Relaxed structures: Pm-3m HoTl(110) on Fm-3m NbN(100)

3 cells of HoTl(110) on 6 of NbN(100), with [1-11] along [011]; the film is strained by +2.2% and −3.6% in the plane and +0.4% along its normal. The learned potential PET-MAD placed the film on the substrate, for up to three pairs of terminations. DFT then relaxed up to 6 Å on each side of the interface, with the rest of the substrate held and the rest of the film rigid, and the same atoms of each slab alone.

The interface (15 Ho, 36 N, 36 Nb and 15 Tl atoms), relaxed in r2SCAN+rVV10:
102
Lattice="6.2286 0 0 0 9.3429 0 0 0 38.4" pbc="T T F"
N 0.008 0.002 6.85
N 3.122 0.002 6.85
N 0.008 3.116 6.85
N 3.122 3.116 6.85
N 0.008 6.23 6.85
N 3.122 6.23 6.85
Nb 1.563 1.558 7.125
Nb 4.677 1.558 7.125
Nb 1.563 4.672 7.125
Nb 4.677 4.672 7.125
Nb 1.563 7.786 7.125
Nb 4.677 7.786 7.125
Nb 0.001 0.001 9.048
Nb 3.115 0.001 9.048
Nb 0.001 3.116 9.048
Nb 3.115 3.116 9.048
Nb 0.001 6.23 9.048
Nb 3.115 6.23 9.048
N 1.558 1.559 9.236
N 4.673 1.559 9.236
N 1.558 4.673 9.236
N 4.673 4.673 9.236
N 1.558 7.788 9.236
N 4.673 7.788 9.236
N 0 0 11.401
N 3.114 0 11.401
Nb 1.557 1.557 11.401
Nb 4.671 1.557 11.401
N 0 3.114 11.401
N 3.114 3.114 11.401
Nb 1.557 4.671 11.401
Nb 4.671 4.671 11.401
N 0 6.229 11.401
N 3.114 6.229 11.401
Nb 1.557 7.786 11.401
Nb 4.671 7.786 11.401
Nb 6.096 0.093 13.528
Nb 6.058 3.043 13.542
N 4.659 4.806 13.518
Nb 2.944 6.284 13.505
Nb 3.019 9.193 13.523
N 1.548 1.585 13.554
Nb 3.213 3.127 13.598
Nb 0.135 6.224 13.562
N 4.658 7.728 13.637
N 4.508 1.463 13.736
N 1.526 4.549 13.663
N 1.42 7.861 13.734
Nb 1.312 1.488 15.742
Nb 4.527 4.598 15.676
N 3.121 6.302 15.716
N 3 2.97 15.841
N 6.203 3.168 15.765
N 6.155 6.141 15.78
N 6.142 9.246 15.811
N 3.021 9.314 15.778
Nb 1.625 4.662 15.929
Nb 4.648 1.521 16.012
Nb 1.489 7.707 16.04
Nb 4.643 7.79 15.98
N 1.492 1.475 17.824
N 4.64 4.663 17.83
Nb 5.982 3.081 17.946
Nb 3.011 5.926 17.911
Nb 3.166 0.089 17.951
Nb 3.123 2.983 18.032
Nb 0.015 6.369 18.006
N 1.407 4.523 18.131
Nb 0.099 9.057 18.056
N 1.779 7.723 18.23
N 4.509 7.671 18.16
N 4.761 1.423 18.25
Ho 2.943 7.625 20.365
Ho 1.203 4.466 20.477
Ho 4.936 1.44 20.572
Tl 1.874 1.313 20.672
Tl 4.252 4.543 20.652
Tl 6.085 7.484 20.895
Ho 2.897 2.943 23.341
Tl 1.868 6.083 23.292
Ho 0.771 9.195 23.344
Tl 3.856 9.171 23.328
Tl 6.026 2.983 23.351
Ho 4.941 6.024 23.373
Tl 1.864 1.381 25.999
Ho 4.978 1.381 25.999
Ho 0.826 4.495 25.999
Tl 3.94 4.495 25.999
Ho 2.902 7.609 25.999
Tl 6.016 7.609 25.999
Ho 2.905 2.938 28.668
Tl 6.021 2.937 28.682
Tl 1.869 6.052 28.682
Ho 4.981 6.052 28.668
Ho 0.829 9.167 28.668
Tl 3.945 9.166 28.682
Ho 4.98 1.374 31.388
Ho 0.827 4.489 31.388
Ho 2.904 7.603 31.388
Tl 1.868 1.373 31.46
Tl 3.944 4.487 31.46
Tl 6.02 7.601 31.46

The slab of Fm-3m NbN(100) alone (36 N and 36 Nb atoms), relaxed in r2SCAN+rVV10:
72
Lattice="6.2286 0 0 0 9.3429 0 0 0 25.6" pbc="T T F"
N 0.008 0.002 7.145
N 3.122 0.002 7.145
N 0.008 3.116 7.145
N 3.122 3.116 7.145
N 0.008 6.23 7.145
N 3.122 6.23 7.145
Nb 1.563 1.558 7.42
Nb 4.677 1.558 7.42
Nb 1.563 4.672 7.42
Nb 4.677 4.672 7.42
Nb 1.563 7.786 7.42
Nb 4.677 7.786 7.42
Nb 0.001 0.001 9.342
Nb 3.115 0.001 9.342
Nb 0.001 3.116 9.342
Nb 3.115 3.116 9.342
Nb 0.001 6.23 9.342
Nb 3.115 6.23 9.342
N 1.558 1.559 9.53
N 4.673 1.559 9.53
N 1.558 4.673 9.53
N 4.673 4.673 9.53
N 1.558 7.788 9.53
N 4.673 7.788 9.53
N 0 0 11.696
N 3.114 0 11.696
Nb 1.557 1.557 11.696
Nb 4.671 1.557 11.696
N 0 3.114 11.696
N 3.114 3.114 11.696
Nb 1.557 4.671 11.696
Nb 4.671 4.671 11.696
N 0 6.229 11.696
N 3.114 6.229 11.696
Nb 1.557 7.786 11.696
Nb 4.671 7.786 11.696
Nb 3.245 0.118 13.789
Nb 0.13 0.183 13.775
Nb 0.226 3.197 13.819
Nb 3.332 6.429 13.775
Nb 6.146 6.373 13.829
Nb 3.065 3.22 13.856
N 4.739 4.671 13.885
N 1.63 4.931 13.867
N 1.624 7.873 13.945
N 1.685 1.596 14.045
N 4.767 1.709 13.989
N 4.793 8.028 14.042
N 0.057 6.221 16.04
N 3.137 6.378 15.99
N 0.088 0.03 16.09
N 3.219 3.07 16.079
N 0.037 3.297 16.056
Nb 1.72 4.702 16.056
Nb 4.584 4.775 16.098
N 3.172 0.093 16.174
Nb 4.846 1.622 16.234
Nb 1.579 7.819 16.241
Nb 1.556 1.664 16.279
Nb 4.756 7.837 16.274
Nb 0.093 3.151 18.148
Nb 0.107 6.449 18.137
Nb 3.243 6.415 18.126
Nb 3.216 0.13 18.241
Nb 0.064 0.152 18.228
Nb 3.159 3.141 18.153
N 1.623 4.786 18.298
N 4.765 4.767 18.28
N 1.659 7.925 18.545
N 1.636 1.63 18.598
N 4.75 1.684 18.587
N 4.772 7.921 18.594

The strained slab of Pm-3m HoTl(110) alone (15 Ho and 15 Tl atoms), relaxed in r2SCAN+rVV10:
30
Lattice="6.2286 0 0 0 9.3429 0 0 0 24" pbc="T T F"
Tl 1.794 1.595 6.524
Tl 3.87 4.71 6.521
Tl 5.947 7.824 6.52
Ho 4.904 1.611 6.677
Ho 0.752 4.727 6.678
Ho 2.828 7.838 6.678
Ho 0.701 0.086 9.336
Tl 3.815 0.087 9.341
Ho 2.776 3.204 9.335
Tl 5.89 3.2 9.342
Tl 1.74 6.315 9.342
Ho 4.855 6.316 9.335
Tl 1.698 1.672 11.991
Ho 4.812 1.672 11.991
Ho 0.66 4.786 11.991
Tl 3.774 4.786 11.991
Ho 2.736 7.9 11.991
Tl 5.851 7.9 11.991
Ho 0.663 0.115 14.66
Tl 3.78 0.114 14.674
Ho 2.74 3.229 14.66
Tl 5.856 3.228 14.674
Tl 1.703 6.343 14.674
Ho 4.816 6.343 14.66
Ho 4.814 1.665 17.38
Ho 0.662 4.78 17.38
Ho 2.738 7.894 17.38
Tl 1.702 1.664 17.452
Tl 3.778 4.778 17.452
Tl 5.854 7.892 17.452
